Relaxed crystal structures

LiZrSe2 (P-3m1), relaxed in r2SCAN:
{"group": "P-3m1", "cell": {"a": 3.744, "c": 6.665}, "sites": [["Li", "1a", 0, 0, 0], ["Zr", "1b", 0, 0, 0.5], ["Se", "2d", "1/3", "2/3", 0.2495]]}

NaRhSe2 (R-3m), relaxed in r2SCAN:
{"group": "R-3m", "cell": {"a": 3.778, "c": 19.763}, "sites": [["Na", "3a", 0, 0, 0], ["Rh", "3b", 0, 0, 0.5], ["Se", "6c", 0, 0, 0.2305]]}

NaRhSe2 (P-3m1), relaxed in r2SCAN:
{"group": "P-3m1", "cell": {"a": 3.781, "c": 6.592}, "sites": [["Na", "1a", 0, 0, 0], ["Rh", "1b", 0, 0, 0.5], ["Se", "2d", "1/3", "2/3", 0.3091]]}

LiRhSe2 (P3m1), relaxed in r2SCAN:
{"group": "P3m1", "cell": {"a": 3.751, "c": 6.499}, "sites": [["Li", "1b", "1/3", "2/3", 0.899], ["Rh", "1a", 0, 0, 0.478], ["Se", "1b", "1/3", "2/3", 0.2872], ["Se", "1c", "2/3", "1/3", 0.683]]}

LiRhSe2 (R3m), relaxed in r2SCAN:
{"group": "R3m", "cell": {"a": 3.737, "c": 19.658}, "sites": [["Li", "3a", 0, 0, 0.363], ["Rh", "3a", 0, 0, 0.504], ["Se", "3a", 0, 0, 0.2342], ["Se", "3a", 0, 0, 0.7696]]}

LiRhSe2 (R3m), relaxed in PBEsol:
{"group": "R3m", "cell": {"a": 3.723, "c": 19.443}, "sites": [["Li", "3a", 0, 0, 0.363], ["Rh", "3a", 0, 0, 0.5038], ["Se", "3a", 0, 0, 0.2332], ["Se", "3a", 0, 0, 0.771]]}

LiRuSe2 (Cm), relaxed in r2SCAN:
{"group": "Cm", "cell": {"a": 6.696, "b": 3.543, "c": 7.075, "beta": 110.51}, "sites": [["Li", "2a", 0, 0, 0], ["Ru", "2a", 0.1598, 0, 0.4268], ["Se", "2a", 0.403, 0, 0.2181], ["Se", "2a", 0.914, 0, 0.6234]]}

LiRuSe2 (Cm), no spin, relaxed in r2SCAN:
{"group": "Cm", "cell": {"a": 6.509, "b": 3.737, "c": 7.029, "beta": 113.87}, "sites": [["Li", "2a", 0, 0, 0], ["Ru", "2a", 0.194, 0, 0.4346], ["Se", "2a", 0.4321, 0, 0.221], ["Se", "2a", 0.945, 0, 0.6224]]}

NaRhSe2 (P-3m1), relaxed in PBEsol:
{"group": "P-3m1", "cell": {"a": 3.774, "c": 6.532}, "sites": [["Na", "1a", 0, 0, 0], ["Rh", "1b", 0, 0, 0.5], ["Se", "2d", "1/3", "2/3", 0.3138]]}
